Relaxed point defects in SeIn2S2 (R-3m)

Each is one defect in a periodic cell, named by the atoms that it adds and removes. Nearby atoms may have rearranged, and its site needn't be the most stable one. Unless it was free, the lattice is the bulk crystal's, which may come from another functional.

One S vacancy (In20S19Se10, charge +2), relaxed in r2SCAN+rVV10:
49
Lattice="-9.6352 3.3377 0 -3.8541 -4.4503 -9.0692 -5.7811 -5.5629 9.0692" pbc="T T T"
In -11.583 -2.226 -7.223
In -7.727 -2.144 -7.098
S -13.508 -3.348 -6.032
S -9.66 -3.284 -5.961
S -5.839 -3.331 -5.911
S -11.659 -0.057 -5.916
S -7.681 -4.504 -3.124
S -15.406 -4.4 -3.099
S -11.576 -4.404 -3.138
S -9.646 -1.149 -3.123
S -5.717 -1.141 -3.134
In -9.672 -5.576 -1.968
In -7.661 -2.239 -1.978
In -17.313 -5.588 -1.904
In -13.482 -5.543 -1.898
In -9.642 1.092 -1.921
In -6.007 -5.692 -1.658
In -11.317 -2.363 -1.67
In -3.839 -1.983 -1.665
Se -5.662 -3.407 -0.202
Se -13.451 -3.235 -0.173
Se -11.597 -0.052 -0.179
Se -15.461 -6.61 0.02
Se -11.577 -6.616 0.032
Se -9.523 -3.405 0.016
Se -7.714 -0.039 -0.019
Se -0.1 0.007 -0.012
Se -3.91 0.086 0.024
Se -7.746 -6.694 0.101
In -13.467 -1.13 1.81
In -15.534 -4.508 1.943
In -11.516 -4.47 1.879
In -9.558 -1.134 1.879
In -1.921 -1.055 1.893
In -5.759 -1.024 1.895
In -9.709 -7.805 1.977
In -7.707 -4.53 2.045
S -11.527 -2.217 3.007
S -3.847 -2.241 2.986
S -5.715 -5.593 3.076
S -13.505 -5.471 3.086
S -7.628 -2.244 3.063
S -9.663 -5.581 3.179
S -7.745 -6.725 5.941
S -5.745 -3.359 5.959
S -13.491 -3.346 5.96
S -9.611 -3.318 5.978
In -11.559 -4.454 7.114
In -7.674 -4.47 7.118

One Se vacancy (In20S20Se9, charge +2), relaxed in r2SCAN+rVV10:
49
Lattice="-9.6352 3.3377 0 -3.8541 -4.4503 -9.0692 -5.7811 -5.5629 9.0692" pbc="T T T"
In -7.612 -2.181 -7.219
In -11.359 -2.29 -6.972
S -5.655 -3.385 -6.127
S -13.435 -3.282 -6.032
S -9.405 -3.384 -5.915
S -11.464 -0.063 -5.803
S -11.516 -4.497 -3.158
S -9.606 -1.251 -3.152
S -5.81 -1.152 -3.111
S -13.403 -1.063 -3.097
S -7.687 -4.52 -3.041
S -15.382 -4.411 -3.049
In -9.805 1.012 -2.219
In -13.441 -5.569 -1.949
In -9.636 -5.604 -1.867
In -17.293 -5.49 -1.874
In -5.677 -5.489 -1.915
In -11.551 -2.313 -1.927
In -3.848 -2.177 -1.912
In -7.687 -2.267 -1.849
Se -11.782 -6.589 -0.07
Se -3.624 0.019 -0.123
Se -11.265 0.262 -0.088
Se -5.795 -3.441 0.02
Se -9.641 -3.322 -0.004
Se -13.493 -3.213 -0.023
Se -8.021 -6.915 0.075
Se -15.649 -6.67 0.11
Se -7.496 -0.061 0.063
In -11.583 -4.424 1.84
In -15.408 -4.517 1.913
In -7.711 -4.377 1.918
In -13.593 -1.197 1.916
In -1.967 -1.196 1.871
In -9.641 -1.092 1.859
In -5.83 -1.123 1.929
In -9.452 -7.698 2.217
S -3.883 -2.273 3.037
S -11.586 -2.174 3.039
S -5.865 -5.629 3.093
S -13.451 -5.548 3.108
S -9.659 -5.434 3.141
S -7.751 -2.189 3.146
S -7.801 -6.636 5.788
S -9.865 -3.304 5.891
S -5.833 -3.417 6.029
S -13.605 -3.302 6.114
In -7.916 -4.409 6.942
In -11.649 -4.515 7.203

One In vacancy (In19S20Se10, charge -3), relaxed in r2SCAN+rVV10:
49
Lattice="-9.6352 3.3377 0 -3.8541 -4.4503 -9.0692 -5.7811 -5.5629 9.0692" pbc="T T T"
In -11.547 -2.228 -7.251
In -7.691 -2.225 -7.227
S -13.462 -3.315 -5.983
S -9.62 -3.299 -5.994
S -5.769 -3.315 -5.983
S -11.559 -0.003 -6.018
S -7.689 -4.501 -3.151
S -15.466 -4.452 -3.146
S -11.516 -4.442 -3.12
S -9.56 -1.182 -3.07
S -13.437 -1.135 -3.095
S -5.741 -1.075 -3.096
In -17.364 -5.563 -1.879
In -9.608 -5.564 -1.888
In -5.753 -5.568 -1.88
In -13.496 -5.478 -1.909
In -7.618 -2.3 -1.874
In -3.848 -2.254 -1.856
In -9.693 1.049 -1.854
In -11.523 -2.24 -1.813
Se -7.735 -6.697 -0.058
Se -13.509 -3.461 -0.116
Se -5.842 -3.311 -0.116
Se -11.445 0.037 -0.084
Se -9.654 -9.981 0.027
Se -15.462 -6.666 0.008
Se -11.554 -6.696 -0.001
Se -9.636 -3.393 0.005
Se -3.832 0.047 -0.016
Se -7.648 -0.004 0.057
In -9.634 -7.79 1.823
In -7.625 -4.468 1.974
In -15.391 -4.351 1.964
In -11.557 -4.336 1.956
In -2 -1.158 1.999
In -9.754 -1.14 1.972
In -5.749 -1.133 1.953
S -9.634 -5.573 3.05
S -5.718 -5.518 3.033
S -3.889 -2.306 2.978
S -11.67 -2.174 3.042
S -13.474 -5.578 3.068
S -7.741 -2.205 3.086
S -7.732 -6.662 5.977
S -13.54 -3.374 6.033
S -5.813 -3.352 5.972
S -9.671 -3.292 6.013
In -7.741 -4.438 7.207
In -11.581 -4.447 7.252

One In vacancy (In19S20Se10, charge -2, atomic moments summing to 0.6 μB), relaxed in r2SCAN+rVV10:
49
Lattice="-9.6352 3.3377 0 -3.8541 -4.4503 -9.0692 -5.7811 -5.5629 9.0692" pbc="T T T"
In -11.544 -2.223 -7.229
In -7.692 -2.219 -7.216
S -13.465 -3.315 -5.976
S -9.611 -3.315 -5.985
S -5.774 -3.324 -5.977
S -11.552 0.007 -5.999
S -15.461 -4.455 -3.133
S -7.693 -4.5 -3.143
S -11.527 -4.447 -3.117
S -9.57 -1.177 -3.066
S -13.445 -1.128 -3.093
S -5.745 -1.087 -3.097
In -17.365 -5.567 -1.878
In -9.619 -5.568 -1.888
In -5.755 -5.571 -1.881
In -13.492 -5.486 -1.893
In -7.627 -2.287 -1.872
In -3.84 -2.243 -1.873
In -9.689 1.055 -1.854
In -11.533 -2.242 -1.83
Se -13.509 -3.448 -0.093
Se -5.842 -3.326 -0.097
Se -11.449 0.041 -0.073
Se -9.644 -9.975 0.026
Se -15.457 -6.68 0.013
Se -11.552 -6.709 0.003
Se -7.728 -6.684 -0.049
Se -9.655 -3.382 0.008
Se -3.829 0.026 -0.01
Se -7.644 -0.002 0.056
In -9.633 -7.79 1.841
In -7.647 -4.461 1.937
In -15.392 -4.377 1.942
In -11.565 -4.353 1.928
In -9.73 -1.121 1.945
In -5.767 -1.129 1.933
In -1.97 -1.141 1.964
S -5.724 -5.522 3.035
S -3.877 -2.315 2.982
S -11.674 -2.16 3.037
S -13.473 -5.569 3.079
S -9.636 -5.561 3.055
S -7.744 -2.215 3.089
S -7.712 -6.657 5.964
S -13.536 -3.375 6.031
S -9.677 -3.292 6.01
S -5.808 -3.35 5.971
In -11.58 -4.451 7.245
In -7.738 -4.437 7.2

One interstitial S atom (In20S21Se10, charge -2), loosely relaxed in r2SCAN+rVV10:
51
Lattice="-9.6352 3.3377 0 -3.8541 -4.4503 -9.0692 -5.7811 -5.5629 9.0692" pbc="T T T"
In -11.463 -2.228 -7.25
In -7.604 -2.26 -6.882
In -5.81 -5.449 -6.825
S -9.628 -3.409 -5.991
S -13.433 -3.313 -6.008
S -11.516 -0.046 -5.938
S -5.84 -3.375 -5.293
S -11.648 -4.259 -3.284
S -5.897 -1.075 -3.223
S -15.401 -4.453 -3.06
S -9.657 -1.093 -3.098
S -7.758 -4.479 -3.023
S -13.548 -1.14 -2.992
In -9.794 -5.51 -2.141
In -3.922 -2.184 -2.06
In -9.519 1.147 -1.983
In -17.312 -5.613 -1.929
In -13.414 -5.531 -1.94
In -7.71 -2.201 -1.855
In -11.561 -2.16 -1.785
In -5.868 -5.615 -1.726
Se -11.451 -6.118 -0.228
Se -4.267 -0.359 -0.208
Se -7.741 -0.095 -0.052
Se -7.696 -6.816 0.019
Se -5.965 -3.462 0.034
Se -13.531 -3.223 -0.002
Se -9.645 -3.175 -0.01
Se -11.635 0.083 0.038
Se -15.114 -6.783 0.076
S -11.538 -8.895 0.717
In -9.671 -1.059 1.748
In -15.447 -4.455 1.758
In -11.553 -4.382 1.835
In -5.844 -1.182 1.818
In -13.483 -1.094 1.808
In -7.696 -4.487 1.855
In -9.771 -7.909 2.336
S -5.76 -5.585 3.066
S -13.478 -5.499 3.058
S -9.652 -5.539 3.083
S -11.549 -2.185 3.057
S -7.765 -2.223 3.056
S -3.928 -2.245 3.126
S -13.35 -3.351 5.822
S -5.796 -3.381 5.945
S -7.673 -6.653 5.96
S -9.582 -3.348 5.985
In -11.548 -4.461 7.178
In -7.697 -4.455 7.17
Se -14.904 -2.497 8.892

One interstitial Se atom (In20S20Se11, charge -2), loosely relaxed in r2SCAN+rVV10:
51
Lattice="-9.6352 3.3377 0 -3.8541 -4.4503 -9.0692 -5.7811 -5.5629 9.0692" pbc="T T T"
In -11.476 -2.23 -7.257
In -7.63 -2.243 -6.821
In -5.803 -5.467 -6.727
S -9.647 -3.409 -5.977
S -13.417 -3.331 -5.98
S -11.5 -0.053 -5.932
S -5.847 -3.365 -5.244
S -11.639 -4.261 -3.272
S -5.898 -1.072 -3.217
S -15.4 -4.453 -3.075
S -9.651 -1.103 -3.103
S -7.756 -4.478 -3.02
S -13.545 -1.15 -2.992
In -9.787 -5.514 -2.13
In -3.931 -2.197 -2.045
In -9.514 1.14 -2.01
In -17.285 -5.622 -1.904
In -13.416 -5.519 -1.937
In -11.555 -2.155 -1.776
In -7.709 -2.203 -1.849
In -5.866 -5.622 -1.732
Se -11.455 -6.11 -0.225
Se -4.281 -0.349 -0.218
Se -9.131 3.037 -0.196
Se -7.692 -6.799 0.005
Se -5.951 -3.457 0.027
Se -13.526 -3.234 -0.001
Se -9.627 -3.186 0.001
Se -7.737 -0.098 -0.042
Se -11.633 0.052 0.016
Se -15.146 -6.76 0.055
Se -11.534 -8.903 0.688
In -15.455 -4.447 1.748
In -9.666 -1.063 1.75
In -7.703 -4.479 1.839
In -11.558 -4.386 1.841
In -5.841 -1.176 1.817
In -13.487 -1.09 1.797
In -9.759 -7.883 2.422
S -11.555 -2.18 3.046
S -5.767 -5.579 3.053
S -13.494 -5.477 3.072
S -9.647 -5.506 3.114
S -3.942 -2.254 3.141
S -7.757 -2.224 3.058
S -13.345 -3.345 5.814
S -7.684 -6.699 5.913
S -5.756 -3.372 5.921
S -9.606 -3.322 5.944
In -7.696 -4.465 7.012
In -11.547 -4.454 7.171

One interstitial In atom (In21S20Se10, charge +3), relaxed in r2SCAN+rVV10:
51
Lattice="-9.6352 3.3377 0 -3.8541 -4.4503 -9.0692 -5.7811 -5.5629 9.0692" pbc="T T T"
In -11.541 -2.273 -7.258
In -7.767 -2.129 -7.166
S -11.71 0.074 -6.167
S -5.671 -3.239 -6.116
S -13.425 -3.308 -5.958
S -9.634 -3.287 -5.949
In -3.852 -2.232 -4.545
S -15.415 -4.438 -3.2
S -11.548 -4.397 -3.165
S -7.673 -4.414 -3.178
S -9.585 -1.173 -3.111
S -2.033 -1.215 -2.978
S -13.443 -0.979 -2.953
S -5.623 -1.194 -2.919
In -17.331 -5.587 -2.006
In -5.803 -5.574 -1.974
In -13.488 -5.532 -2.046
In -9.621 -5.538 -2.013
In -9.572 1.019 -1.925
In -11.476 -2.256 -1.842
In -7.697 -2.29 -1.84
In -3.807 -2.234 -1.33
Se -11.677 -6.607 -0.084
Se -7.681 -6.624 -0.108
Se -13.504 -3.293 -0.065
Se -9.683 3.255 -0.121
Se -15.494 -6.628 0.003
Se -7.605 -0.045 -0.033
Se -9.611 -3.38 0.054
Se -5.802 -3.39 0.084
Se -11.426 -0.07 0.068
Se -3.774 0.081 0.106
In -9.669 -7.781 1.313
In -15.419 -4.391 1.818
In -11.636 -4.424 1.827
In -1.867 -1.145 1.898
In -7.678 -4.44 1.958
In -9.632 -1.15 2.031
In -13.501 -1.143 1.996
In -5.789 -1.09 1.985
S -9.67 -5.701 2.937
S -13.53 -5.503 3.094
S -11.575 -2.281 3.15
S -3.819 -2.207 3.097
S -5.813 -5.606 3.159
S -7.701 -2.239 3.183
S -13.485 -3.39 5.925
S -9.69 -3.371 5.933
S -5.815 -3.359 5.952
In -11.576 -4.404 7.227
In -7.764 -4.424 7.152

One interstitial In atom (In21S20Se10, charge +1), relaxed in r2SCAN+rVV10:
51
Lattice="-9.6352 3.3377 0 -3.8541 -4.4503 -9.0692 -5.7811 -5.5629 9.0692" pbc="T T T"
In -11.544 -2.283 -7.073
In -7.919 -2.025 -6.946
S -5.738 -3.345 -6.587
S -13.406 -3.413 -5.796
S -9.646 -3.365 -5.801
S -11.392 -0.095 -5.821
S -5.822 -1.215 -3.151
S -11.594 -4.482 -3.133
S -13.477 -1.091 -3.058
S -7.72 -4.49 -2.986
S -9.646 -1.134 -3.007
S -15.436 -4.435 -2.923
In -17.389 -5.634 -1.939
In -9.691 -5.584 -1.867
In -11.578 -2.298 -1.906
In -3.859 -2.193 -1.879
In -13.472 -5.604 -1.847
In -5.738 -5.508 -1.798
In -7.717 -2.24 -1.796
In -9.606 1.106 -1.84
In -11.513 -8.875 -0.235
Se -5.86 -3.404 0.027
Se -13.545 -3.188 0.033
Se -9.7 -3.227 0.034
Se -4.213 -0.165 -0.012
Se -7.741 -0.059 0.047
Se -9.215 3.146 -0.006
Se -15.238 -6.696 0.093
Se -11.58 -6.225 0.055
Se -11.585 0.199 0.089
Se -7.91 -6.751 0.167
In -15.392 -4.438 1.847
In -7.706 -4.43 1.811
In -13.559 -1.12 1.89
In -9.611 -1.118 1.861
In -11.549 -4.357 2.05
In -5.806 -1.107 1.977
In -1.909 -1.433 2.161
In -9.326 -7.649 2.293
S -5.843 -5.573 3.107
S -7.713 -2.249 3.118
S -11.586 -2.104 3.113
S -3.93 -2.275 3.218
S -13.494 -5.427 3.258
S -9.593 -5.422 3.275
S -7.688 -6.896 5.81
S -9.832 -3.236 5.785
S -5.626 -3.246 5.789
S -13.454 -3.398 5.944
In -7.734 -4.468 6.087
In -11.558 -4.543 7.122

S in place of one In atom (In19S21Se10, charge +1), loosely relaxed in r2SCAN+rVV10:
50
Lattice="-9.6352 3.3377 0 -3.8541 -4.4503 -9.0692 -5.7811 -5.5629 9.0692" pbc="T T T"
In -11.52 -2.219 -7.135
In -7.708 -2.228 -7.129
S -9.596 -3.443 -5.963
S -5.808 -3.432 -5.976
S -13.5 -3.343 -5.988
S -11.486 0.061 -5.956
S -5.74 -1.089 -3.166
S -15.439 -4.474 -3.051
S -11.569 -4.474 -3.098
S -7.732 -4.501 -3.067
S -9.59 -1.164 -3.095
S -13.49 -1.105 -3.091
In -3.81 -2.183 -1.971
In -17.346 -5.603 -1.869
In -9.668 -5.573 -1.866
In -5.777 -5.576 -1.875
In -11.554 -2.241 -1.939
In -7.623 -2.229 -1.938
In -9.66 1.075 -1.889
In -13.489 -5.536 -1.828
Se -5.921 -3.288 -0.066
Se -11.468 0.056 -0.073
Se -11.528 -6.739 0.03
Se -19.201 -6.616 0.026
Se -13.515 -3.435 -0.036
Se -3.832 -0.129 0.013
Se -7.67 0.024 -0.013
Se -15.394 -6.756 0.054
Se -7.662 -6.63 0.084
Se -9.79 -3.301 0.077
In -11.584 -4.462 1.814
In -15.357 -4.449 1.793
In -7.723 -4.39 1.774
In -5.856 -1.162 1.78
In -1.89 -1.156 1.765
In -9.648 -1.052 1.772
In -9.639 -7.797 1.939
S -13.511 -1.098 2.208
S -13.466 -5.527 3.104
S -9.609 -5.505 3.086
S -5.521 -5.376 3.133
S -3.878 -2.521 3.11
S -7.784 -2.221 3.079
S -11.851 -2.034 3.128
S -7.651 -6.625 5.922
S -13.508 -3.366 5.999
S -9.639 -3.322 6.031
S -5.764 -3.333 6.02
In -11.572 -4.461 7.165
In -7.689 -4.45 7.204

Se in place of one In atom (In19S20Se11, charge +1), loosely relaxed in r2SCAN+rVV10:
50
Lattice="-9.6352 3.3377 0 -3.8541 -4.4503 -9.0692 -5.7811 -5.5629 9.0692" pbc="T T T"
In -11.539 -2.215 -7.138
In -7.706 -2.219 -7.133
S -9.611 -3.399 -5.963
S -5.8 -3.404 -5.972
S -13.494 -3.342 -5.974
S -11.513 0.052 -5.96
S -15.428 -4.462 -3.056
S -11.569 -4.471 -3.068
S -7.736 -4.48 -3.07
S -13.487 -1.11 -3.092
S -9.621 -1.129 -3.099
S -5.766 -1.108 -3.134
In -17.342 -5.596 -1.871
In -13.497 -5.574 -1.859
In -9.653 -5.581 -1.854
In -5.781 -5.562 -1.889
In -11.557 -2.231 -1.915
In -7.677 -2.22 -1.925
In -3.827 -2.197 -1.948
In -9.639 1.105 -1.9
Se -19.213 -6.672 0.018
Se -15.385 -6.721 0.036
Se -11.538 -6.732 0.032
Se -13.501 -3.403 -0.009
Se -5.857 -3.311 -0.038
Se -3.839 -0.095 0.002
Se -11.49 0.025 -0.034
Se -7.675 -0.003 -0.013
Se -7.685 -6.649 0.065
Se -9.718 -3.32 0.057
In -15.37 -4.446 1.844
In -7.716 -4.417 1.817
In -9.642 -1.08 1.833
In -5.832 -1.138 1.82
In -1.908 -1.146 1.82
In -9.642 -7.787 1.926
In -11.573 -4.443 1.859
Se -13.509 -1.105 1.918
S -13.47 -5.536 3.117
S -9.618 -5.518 3.096
S -5.603 -5.432 3.107
S -3.877 -2.419 3.084
S -7.752 -2.228 3.091
S -11.747 -2.095 3.107
S -7.67 -6.636 5.942
S -13.487 -3.352 5.979
S -9.64 -3.344 5.996
S -5.764 -3.339 6.009
In -11.566 -4.464 7.173
In -7.695 -4.445 7.198

In in place of one S atom (In21S19Se10, charge +3), relaxed in r2SCAN+rVV10:
50
Lattice="-9.6352 3.3377 0 -3.8541 -4.4503 -9.0692 -5.7811 -5.5629 9.0692" pbc="T T T"
In -11.541 -2.243 -7.312
In -7.748 -2.126 -7.14
S -5.761 -3.36 -5.959
S -13.494 -3.238 -5.987
S -11.711 -0.048 -5.983
S -9.65 -3.251 -5.943
In -13.525 -1.078 -4.172
S -11.547 -4.389 -3.157
S -7.627 -4.498 -3.141
S -15.39 -4.373 -3.108
S -5.762 -1.151 -3.06
S -9.689 -1.136 -3.091
In -13.46 -5.525 -1.959
In -9.631 -5.537 -1.979
In -17.303 -5.564 -1.929
In -7.714 -2.271 -1.946
In -9.649 1.105 -1.918
In -5.911 -5.64 -1.673
In -11.354 -2.36 -1.636
In -3.864 -2.046 -1.63
Se -5.663 -3.417 -0.117
Se -13.435 -3.296 -0.109
Se -11.576 -0.043 -0.079
Se -15.477 -6.619 0.013
Se -9.5 -3.456 -0.012
Se -0.103 -0.002 -0.038
Se -3.925 0.092 0.043
Se -7.689 -6.702 0.104
Se -11.623 -6.642 0.054
Se -7.764 -0.048 0.056
In -9.715 -7.746 1.794
In -1.951 -1.092 1.782
In -15.467 -4.454 1.916
In -11.549 -4.466 1.934
In -13.484 -1.101 1.876
In -9.558 -1.124 1.907
In -5.757 -1.018 1.959
In -7.714 -4.52 2.081
S -11.515 -2.197 3.037
S -3.826 -2.207 3.042
S -5.726 -5.587 3.135
S -13.53 -5.493 3.136
S -7.644 -2.231 3.106
S -9.679 -5.606 3.169
S -7.784 -6.748 5.969
S -13.492 -3.342 5.966
S -9.613 -3.317 5.966
S -5.758 -3.332 5.988
In -7.695 -4.474 7.128
In -11.553 -4.429 7.116

In in place of one Se atom (In21S20Se9, charge +1), relaxed in r2SCAN+rVV10:
50
Lattice="-9.6352 3.3377 0 -3.8541 -4.4503 -9.0692 -5.7811 -5.5629 9.0692" pbc="T T T"
In -7.693 -2.118 -7.165
In -11.627 -2.213 -7.058
S -5.729 -3.365 -6.106
S -9.609 -3.286 -5.984
S -13.522 -3.357 -5.831
S -11.552 0.012 -5.805
S -15.203 -4.357 -3.201
S -9.655 -1.356 -3.216
S -11.625 -4.505 -3.071
S -5.874 -1.058 -3.121
S -13.419 -1.001 -3.064
S -7.689 -4.492 -3.04
In -17.383 -5.14 -2.606
In -9.991 0.911 -2.49
In -5.686 -5.5 -1.903
In -11.602 -2.316 -1.878
In -3.904 -2.097 -1.946
In -13.46 -5.684 -1.798
In -9.661 -5.548 -1.848
In -7.687 -2.239 -1.821
Se -7.885 -7.176 -0.122
Se -11.241 0.273 -0.098
Se -5.823 -3.526 0.021
Se -9.612 -3.372 0.002
Se -13.443 -3.22 -0.018
Se -7.599 -0.168 0.024
Se -3.849 -0.207 0.042
Se -15.188 -6.622 0.074
Se -11.505 -6.625 0.071
In -11.582 -4.419 1.842
In -15.451 -4.564 1.918
In -7.709 -4.303 1.934
In -13.587 -1.198 1.871
In -5.805 -1.052 1.887
In -9.641 -1.038 1.887
In -1.994 -1.253 2.035
In -9.536 -7.635 2.118
S -5.874 -5.649 3.042
S -11.588 -2.171 3.038
S -9.627 -5.404 3.133
S -3.947 -2.33 3.106
S -7.742 -2.13 3.134
S -13.453 -5.476 3.179
S -7.884 -6.561 5.716
S -5.994 -3.148 5.689
S -9.647 -3.459 6.111
S -13.707 -3.196 6.627
In -7.563 -4.506 7.258
In -11.531 -4.521 7.392
In -15.046 -2.33 8.887

In in place of one Se atom (In21S20Se9, charge +3), relaxed in r2SCAN+rVV10:
50
Lattice="-9.6352 3.3377 0 -3.8541 -4.4503 -9.0692 -5.7811 -5.5629 9.0692" pbc="T T T"
In -7.614 -2.162 -7.17
In -11.304 -2.167 -6.514
S -13.464 -3.305 -6.027
S -5.669 -3.335 -6.006
S -9.362 -3.456 -5.867
S -11.488 0.132 -5.724
S -9.608 -1.432 -3.285
S -11.568 -4.483 -3.065
S -15.349 -4.425 -3.097
S -5.824 -1.181 -3.136
S -13.382 -1.05 -3.098
S -7.658 -4.5 -3.009
In -10 0.892 -2.896
In -5.649 -5.508 -1.955
In -9.634 -5.568 -1.886
In -17.291 -5.367 -1.93
In -3.88 -2.179 -1.869
In -13.478 -5.556 -1.805
In -11.551 -2.272 -1.839
In -7.692 -2.243 -1.821
Se -11.209 0.153 -0.233
In -9.117 2.358 -0.134
Se -11.716 -6.651 0.018
Se -13.535 -3.26 -0.026
Se -9.597 -3.339 0.014
Se -7.476 -0.062 -0.018
Se -3.586 -0.046 -0.037
Se -7.979 -6.893 0.079
Se -5.721 -3.401 0.073
Se -15.643 -6.666 0.169
In -15.426 -4.456 1.838
In -9.657 -1.11 1.821
In -11.611 -4.407 1.884
In -5.825 -1.152 1.909
In -7.745 -4.35 1.978
In -13.609 -1.15 1.957
In -2.013 -1.125 1.955
In -9.548 -7.651 2.133
S -11.601 -2.15 3.03
S -5.879 -5.602 3.107
S -13.511 -5.506 3.121
S -3.883 -2.255 3.115
S -9.7 -5.412 3.161
S -7.768 -2.141 3.151
S -7.962 -6.499 5.746
S -5.866 -3.375 6.009
S -9.851 -3.282 5.993
S -13.693 -3.293 6.179
In -11.674 -4.544 7.114
In -7.882 -4.357 7.098

In in place of one Se atom (In21S20Se9, charge -1), relaxed in r2SCAN+rVV10:
50
Lattice="-9.6352 3.3377 0 -3.8541 -4.4503 -9.0692 -5.7811 -5.5629 9.0692" pbc="T T T"
In -7.746 -2.194 -7.206
In -11.71 -2.245 -7.082
S -9.695 -3.317 -6.021
S -5.839 -3.26 -5.898
S -11.596 0.036 -5.893
S -13.535 -3.457 -5.791
S -9.642 -1.344 -3.256
S -7.708 -4.486 -3.06
S -13.488 -1.106 -3.1
S -5.78 -1.135 -3.108
S -15.449 -4.466 -3.045
S -11.61 -4.492 -3.011
In -9.607 0.878 -2.242
In -17.431 -5.587 -1.973
In -9.639 -5.589 -1.861
In -5.766 -5.566 -1.87
In -7.687 -2.251 -1.866
In -3.829 -2.206 -1.887
In -13.526 -5.599 -1.824
In -11.586 -2.235 -1.849
Se -11.478 0.019 -0.12
Se -7.839 0.009 -0.126
Se -15.255 -6.621 0.015
Se -5.772 -3.401 -0.038
Se -13.5 -3.272 0.03
Se -9.638 -3.334 -0.006
Se -4.022 -0.049 -0.023
Se -11.433 -6.675 0.115
Se -7.795 -6.692 0.113
In -7.688 -4.436 1.842
In -5.749 -1.073 1.816
In -15.444 -4.467 1.879
In -11.587 -4.424 1.859
In -13.505 -1.105 1.857
In -9.634 -1.086 1.852
In -1.842 -1.088 1.971
In -9.666 -7.548 2.228
S -7.664 -2.18 3.006
S -3.827 -2.206 3.037
S -5.785 -5.565 3.088
S -13.495 -5.537 3.102
S -11.565 -2.188 3.051
S -9.63 -5.329 3.248
S -5.736 -3.219 5.784
S -7.679 -6.71 5.88
S -13.434 -3.411 5.888
S -9.578 -3.353 6.01
In -7.566 -4.43 7.071
In -11.527 -4.477 7.197
In -5.787 -5.561 9.066

In in place of one Se atom (In21S20Se9, charge -3), relaxed in r2SCAN+rVV10:
50
Lattice="-9.6352 3.3377 0 -3.8541 -4.4503 -9.0692 -5.7811 -5.5629 9.0692" pbc="T T T"
In -7.735 -2.221 -7.21
In -11.665 -2.182 -7.061
S -9.681 -3.325 -5.984
S -5.865 -3.268 -5.859
S -13.54 -3.426 -5.814
S -11.485 0.048 -5.816
S -15.408 -4.476 -3.058
S -11.572 -4.436 -3.06
S -7.733 -4.441 -3.069
S -13.525 -1.123 -3.077
S -9.644 -1.113 -3.074
S -5.795 -1.121 -3.095
In -17.385 -5.604 -1.971
In -9.646 1.175 -1.978
In -9.646 -5.59 -1.872
In -3.848 -2.204 -1.88
In -13.475 -5.595 -1.811
In -5.813 -5.57 -1.843
In -11.581 -2.207 -1.846
In -7.71 -2.209 -1.841
Se -15.333 -6.669 0.019
Se -11.551 -6.601 -0.006
Se -7.65 -6.591 0.008
Se -13.507 -3.344 0.022
Se -9.635 -3.336 -0.004
Se -5.774 -3.329 -0.029
Se -11.629 -0.083 -0.02
Se -7.729 -0.075 0
Se -3.944 -0.001 -0.031
In -11.56 -4.463 1.83
In -7.691 -4.467 1.838
In -13.46 -1.102 1.836
In -5.795 -1.075 1.802
In -15.428 -4.467 1.87
In -9.631 -1.082 1.863
In -9.624 -7.847 1.971
In -1.886 -1.069 1.966
S -7.7 -2.235 3.045
S -13.478 -5.551 3.08
S -9.629 -5.56 3.067
S -5.746 -5.549 3.07
S -11.541 -2.233 3.062
S -3.864 -2.196 3.051
S -7.788 -6.721 5.809
S -5.731 -3.247 5.807
S -13.407 -3.404 5.851
S -9.593 -3.345 5.974
In -7.607 -4.489 7.051
In -11.536 -4.453 7.196
In -5.787 -5.561 9.066

In in place of one Se atom (In21S20Se9, charge +2, atomic moments summing to 0.6 μB), loosely relaxed in r2SCAN+rVV10:
50
Lattice="-9.6352 3.3377 0 -3.8541 -4.4503 -9.0692 -5.7811 -5.5629 9.0692" pbc="T T T"
In -7.661 -2.119 -7.114
In -11.494 -2.266 -6.811
S -5.722 -3.374 -6.066
S -9.493 -3.358 -5.869
S -13.54 -3.317 -5.862
S -11.572 0.058 -5.859
S -15.221 -4.326 -3.23
S -9.66 -1.339 -3.206
S -5.894 -1.063 -3.122
S -13.429 -1.018 -3.052
S -11.64 -4.493 -3.042
S -7.711 -4.481 -3.044
In -9.992 0.919 -2.441
In -3.931 -2.112 -1.974
In -5.725 -5.493 -1.893
In -13.522 -5.638 -1.806
In -9.67 -5.539 -1.847
In -11.601 -2.291 -1.846
In -7.706 -2.237 -1.816
Se -7.834 -7.156 -0.175
Se -11.222 0.184 -0.093
Se -11.487 -6.783 0.022
Se -5.813 -3.509 0.036
Se -9.618 -3.406 0.032
Se -13.443 -3.285 0.007
Se -3.745 -0.196 -0.032
Se -15.215 -6.693 0.106
Se -7.544 -0.112 0.061
In -15.439 -4.526 1.878
In -11.578 -4.367 1.899
In -13.605 -1.191 1.878
In -1.995 -1.203 1.949
In -5.812 -1.076 1.919
In -9.65 -1.03 1.888
In -9.597 -7.652 1.982
In -7.719 -4.297 1.963
S -5.883 -5.634 3.058
S -9.641 -5.454 3.104
S -3.925 -2.303 3.078
S -11.603 -2.127 3.065
S -13.459 -5.463 3.167
S -7.764 -2.117 3.156
S -6.039 -3.186 5.727
S -7.869 -6.53 5.756
S -9.757 -3.38 6.018
In -13.535 -0.704 6.415
S -13.691 -3.219 6.491
In -7.755 -4.42 7.191
In -11.56 -4.508 7.35
In -14.788 -2.414 8.916
